Relaxed structures: P4/nmm LaOF(001) on Pm-3m SrTiO3(100)

1 cell of LaOF(001) on 1 of SrTiO3(100), with [010] along [010]; the film is strained by −3.9% and −3.9% in the plane and +3.3% along its normal. The learned potential PET-MAD placed the film on the substrate, for up to three pairs of terminations. DFT then relaxed up to 6 Å on each side of the interface, with the rest of the substrate held and the rest of the film rigid, and the same atoms of each slab alone.

The interface (8 F, 8 La, 23 O, 5 Sr and 5 Ti atoms), relaxed in r2SCAN+rVV10:
49
Lattice="3.902 0 0 0 3.902 0 0 0 56" pbc="T T F"
O 1.948 1.948 6.951
Sr 0.004 0.002 7.16
O 3.901 1.949 8.897
Ti 1.952 1.952 8.852
O 1.95 3.9 8.896
Sr 0.002 0.001 10.905
O 1.95 1.949 10.863
O 1.951 0 12.798
O 0 1.951 12.798
Ti 1.951 1.951 12.798
Sr 0 0 14.749
O 1.951 1.951 14.749
O 1.951 0 16.7
O 0 1.951 16.7
Ti 1.951 1.951 16.7
Sr 0 0 18.651
O 1.951 1.951 18.651
O 1.959 0.008 20.596
Ti 1.931 1.932 20.589
O 0.009 1.959 20.595
O 1.967 1.968 22.543
Sr 3.877 3.875 22.594
Ti 1.895 1.891 24.44
O 1.974 0.029 24.497
O 0.026 1.977 24.497
F 1.981 1.984 26.392
La 3.9 3.898 27.06
O 1.955 0.007 28.364
O 0.006 1.956 28.364
La 1.956 1.957 29.663
F 1.957 0.007 31.348
F 0.006 1.958 31.346
La 0.006 0.006 33.032
O 1.958 0.007 34.341
O 0.007 1.958 34.343
La 1.957 1.957 35.652
F 1.957 0.007 37.338
F 0.006 1.958 37.336
La 0.006 0.006 39.022
O 1.958 0.007 40.331
O 0.007 1.958 40.333
La 1.957 1.957 41.642
F 1.957 0.007 43.328
F 0.006 1.958 43.326
La 0.004 0.005 45.024
O 0.01 1.957 46.236
O 1.96 0.007 46.429
La 1.956 1.956 47.664
F 0.008 1.947 49.067

The strained slab of P4/nmm LaOF(001) alone (8 F, 8 La and 8 O atoms), relaxed in r2SCAN+rVV10:
24
Lattice="3.902 0 0 0 3.902 0 0 0 38.4" pbc="T T F"
F 1.958 2.567 7.662
La 0.005 3.823 8.727
O 0.005 1.929 9.994
O 1.956 0.006 10.074
La 1.957 1.95 11.34
F 1.958 0.009 13.023
F 0.006 1.961 13.021
La 0.007 0.009 14.707
O 1.958 0.009 16.016
O 0.007 1.96 16.018
La 1.957 1.96 17.327
F 1.958 0.009 19.012
F 0.006 1.961 19.011
La 0.007 0.009 20.697
O 1.958 0.009 22.006
O 0.007 1.96 22.008
La 1.957 1.96 23.317
F 1.958 0.009 25.002
F 0.006 1.961 25.001
La 0.005 0.007 26.698
O 0.011 1.96 27.91
O 1.96 0.009 28.104
La 1.956 1.958 29.338
F 0.008 1.95 30.741

The interface (8 F, 8 La, 23 O, 5 Sr and 5 Ti atoms), relaxed in r2SCAN+rVV10:
49
Lattice="3.902 0 0 0 3.902 0 0 0 56" pbc="T T F"
O 1.989 0.035 6.797
O 0.046 1.979 6.804
Ti 1.89 1.905 6.891
Sr 3.867 3.886 8.632
O 1.97 1.957 8.732
O 1.979 0.001 10.683
Ti 1.908 1.948 10.7
O 0.022 1.952 10.682
Sr 0 0 12.621
O 1.951 1.951 12.621
O 1.951 0 14.572
O 0 1.951 14.572
Ti 1.951 1.951 14.572
Sr 0 0 16.523
O 1.951 1.951 16.523
O 1.951 0 18.474
O 0 1.951 18.474
Ti 1.951 1.951 18.474
Sr 3.9 0 20.373
O 1.952 1.951 20.417
O 1.949 0.001 22.354
O 0 1.952 22.354
Ti 1.945 1.951 22.41
Sr 3.897 0.001 24.07
O 1.952 1.951 24.359
F 0.002 3.9 26.379
La 1.955 1.95 27.201
O 0.005 1.95 28.496
O 1.956 3.901 28.496
La 0.005 3.901 29.796
F 0.005 1.95 31.481
F 1.956 3.901 31.479
La 1.956 1.949 33.165
O 0.006 1.95 34.474
O 1.957 3.9 34.477
La 0.005 3.9 35.785
F 0.005 1.95 37.471
F 1.956 3.901 37.469
La 1.956 1.949 39.155
O 0.006 1.95 40.464
O 1.957 3.9 40.466
La 0.005 3.9 41.775
F 0.005 1.95 43.461
F 1.956 3.901 43.459
La 1.954 1.948 45.157
O 1.96 3.9 46.369
O 0.008 1.95 46.562
La 0.004 3.899 47.797
F 1.958 3.89 49.2
